Relaxed surfaces of SiTe7Hf16Ag8 (P4mm)

Miller indices refer to the conventional cell with roughly a = 7.2 Å, c = 13.9 Å. A slab's termination, or an adsorbate's site, needn't be the most stable one. Unless it was free, the lattice is the bulk crystal's, which may come from another functional.

A (001) slab (8 Ag, 16 Hf, 1 Si and 7 Te atoms), relaxed in r2SCAN with the first 16 atoms held:
32
Lattice="7.2196 0 0 0 7.2196 0 0 0 25.6756" pbc="T T F"
Te 1.805 1.805 6.247
Te 5.415 1.805 6.247
Te 1.805 5.415 6.247
Te 5.415 5.415 6.247
Hf 0 0 7.63
Hf 3.61 0 7.629
Hf 0 3.61 7.629
Hf 3.61 3.61 7.63
Hf 1.806 1.806 9.392
Hf 5.413 1.806 9.392
Hf 1.806 5.413 9.392
Hf 5.413 5.413 9.392
Ag 0 0 10.833
Ag 3.61 0 10.847
Ag 0 3.61 10.847
Ag 3.61 3.61 10.858
Ag 1.824 1.824 12.332
Ag 5.396 1.824 12.332
Ag 1.824 5.396 12.332
Ag 5.396 5.396 12.332
Hf 0 0 13.737
Hf 3.61 0 13.795
Hf 0 3.61 13.795
Hf 3.61 3.61 13.855
Hf 1.773 1.773 15.592
Hf 5.447 1.773 15.592
Hf 1.773 5.447 15.592
Hf 5.447 5.447 15.592
Si 0 0 16.431
Te 3.61 0 16.945
Te 0 3.61 16.945
Te 3.61 3.61 16.944

A (001) slab with H added as an adsorbate (8 Ag, 1 H, 16 Hf, 1 Si and 7 Te atoms), relaxed in r2SCAN with the first 16 atoms held:
33
Lattice="7.2196 0 0 0 7.2196 0 0 0 25.6756" pbc="T T F"
Te 1.805 1.805 6.247
Te 5.415 1.805 6.247
Te 1.805 5.415 6.247
Te 5.415 5.415 6.247
Hf 0 0 7.63
Hf 3.61 0 7.629
Hf 0 3.61 7.629
Hf 3.61 3.61 7.63
Hf 1.806 1.806 9.392
Hf 5.413 1.806 9.392
Hf 1.806 5.413 9.392
Hf 5.413 5.413 9.392
Ag 0 0 10.833
Ag 3.61 0 10.847
Ag 0 3.61 10.847
Ag 3.61 3.61 10.858
Ag 1.799 1.799 12.327
Ag 5.42 1.799 12.327
Ag 1.799 5.42 12.327
Ag 5.42 5.42 12.327
Hf 0 0 13.811
Hf 3.61 0 13.78
Hf 0 3.61 13.78
Hf 3.61 3.61 13.815
Hf 1.794 1.794 15.556
Hf 5.426 1.794 15.556
Hf 1.794 5.426 15.556
Hf 5.426 5.426 15.556
Si 0 0 16.538
Te 3.61 0 16.916
Te 0 3.61 16.916
Te 3.61 3.61 16.925
H 0 0 18.036

A (001) slab with H added as an adsorbate (8 Ag, 1 H, 16 Hf, 1 Si and 7 Te atoms), relaxed in r2SCAN with the first 16 atoms held:
33
Lattice="7.2196 0 0 0 7.2196 0 0 0 25.6756" pbc="T T F"
Te 1.805 1.805 6.247
Te 5.415 1.805 6.247
Te 1.805 5.415 6.247
Te 5.415 5.415 6.247
Hf 0 0 7.63
Hf 3.61 0 7.629
Hf 0 3.61 7.629
Hf 3.61 3.61 7.63
Hf 1.806 1.806 9.392
Hf 5.413 1.806 9.392
Hf 1.806 5.413 9.392
Hf 5.413 5.413 9.392
Ag 0 0 10.833
Ag 3.61 0 10.847
Ag 0 3.61 10.847
Ag 3.61 3.61 10.858
Ag 1.82 1.82 12.334
Ag 5.403 1.811 12.328
Ag 1.811 5.403 12.328
Ag 5.407 5.407 12.323
Hf 0.009 0.009 13.755
Hf 3.622 3.622 13.825
Hf 7.201 3.618 13.786
Hf 3.618 7.201 13.786
Hf 1.767 1.767 15.568
Hf 5.401 1.776 15.559
Hf 1.776 5.401 15.559
Hf 5.432 5.432 15.611
Si 7.197 7.197 16.438
Te 3.591 3.591 16.947
Te 7.191 3.593 16.941
Te 3.593 7.191 16.941
H 0.881 0.881 17.315

A (001) slab with H added as an adsorbate (8 Ag, 1 H, 16 Hf, 1 Si and 7 Te atoms), relaxed in r2SCAN with the first 16 atoms held:
33
Lattice="7.2196 0 0 0 7.2196 0 0 0 25.6756" pbc="T T F"
Te 1.805 1.805 6.247
Te 5.415 1.805 6.247
Te 1.805 5.415 6.247
Te 5.415 5.415 6.247
Hf 0 0 7.63
Hf 3.61 0 7.629
Hf 0 3.61 7.629
Hf 3.61 3.61 7.63
Hf 1.806 1.806 9.392
Hf 5.413 1.806 9.392
Hf 1.806 5.413 9.392
Hf 5.413 5.413 9.392
Ag 0 0 10.833
Ag 3.61 0 10.847
Ag 0 3.61 10.847
Ag 3.61 3.61 10.858
Ag 1.823 1.815 12.324
Ag 5.394 1.806 12.321
Ag 1.823 5.404 12.324
Ag 5.394 5.414 12.321
Hf 7.218 0 13.739
Hf 3.607 0 13.798
Hf 3.67 3.61 13.836
Hf 7.159 3.61 13.767
H 1.779 3.61 14.631
Hf 1.761 1.739 15.609
Hf 5.45 1.773 15.59
Hf 5.45 5.447 15.59
Hf 1.761 5.481 15.609
Si 7.203 0 16.462
Te 3.63 0 16.972
Te 3.607 3.61 16.965
Te 7.211 3.61 16.99

A (001) slab with Cl added as an adsorbate (8 Ag, 1 Cl, 16 Hf, 1 Si and 7 Te atoms), relaxed in r2SCAN with the first 16 atoms held:
33
Lattice="7.2196 0 0 0 7.2196 0 0 0 25.6756" pbc="T T F"
Te 1.805 1.805 6.247
Te 5.415 1.805 6.247
Te 1.805 5.415 6.247
Te 5.415 5.415 6.247
Hf 0 0 7.63
Hf 3.61 0 7.629
Hf 0 3.61 7.629
Hf 3.61 3.61 7.63
Hf 1.806 1.806 9.392
Hf 5.413 1.806 9.392
Hf 1.806 5.413 9.392
Hf 5.413 5.413 9.392
Ag 0 0 10.833
Ag 3.61 0 10.847
Ag 0 3.61 10.847
Ag 3.61 3.61 10.858
Ag 1.805 1.805 12.326
Ag 5.417 1.805 12.326
Ag 1.805 5.417 12.326
Ag 5.417 5.416 12.326
Hf 0.001 0.002 13.785
Hf 3.611 0.001 13.779
Hf 0.002 3.611 13.779
Hf 3.611 3.611 13.823
Hf 1.791 1.79 15.563
Hf 5.432 1.79 15.562
Hf 1.792 5.431 15.563
Hf 5.431 5.431 15.562
Si 0.002 7.218 16.541
Te 3.612 0.001 16.909
Te 0.002 3.61 16.909
Te 3.612 3.61 16.934
Cl 7.218 0.01 18.677

A (001) slab with Cl added as an adsorbate (8 Ag, 1 Cl, 16 Hf, 1 Si and 7 Te atoms), relaxed in r2SCAN with the first 16 atoms held:
33
Lattice="7.2196 0 0 0 7.2196 0 0 0 25.6756" pbc="T T F"
Te 3.61 0 6.242
Te 0 3.61 6.242
Te 3.61 3.61 6.246
Si 0 0 6.743
Hf 1.772 1.772 7.593
Hf 5.447 1.772 7.593
Hf 1.772 5.447 7.593
Hf 5.447 5.447 7.593
Hf 3.61 3.61 9.339
Hf 0 0 9.432
Hf 3.61 0 9.396
Hf 0 3.61 9.396
Ag 1.819 1.819 10.846
Ag 5.401 1.819 10.846
Ag 1.819 5.401 10.846
Ag 5.401 5.401 10.846
Ag 0 0 12.335
Ag 3.61 0 12.334
Ag 0 3.61 12.334
Ag 3.61 3.61 12.332
Hf 1.777 1.777 13.798
Hf 5.442 1.777 13.798
Hf 1.777 5.442 13.798
Hf 5.443 5.443 13.798
Hf 3.61 3.61 15.443
Hf 3.61 0 15.569
Hf 0 3.61 15.569
Hf 0 0 15.799
Te 1.869 1.869 16.897
Te 5.35 1.869 16.898
Te 1.869 5.35 16.898
Te 5.35 5.35 16.899
Cl 0 0 18.634
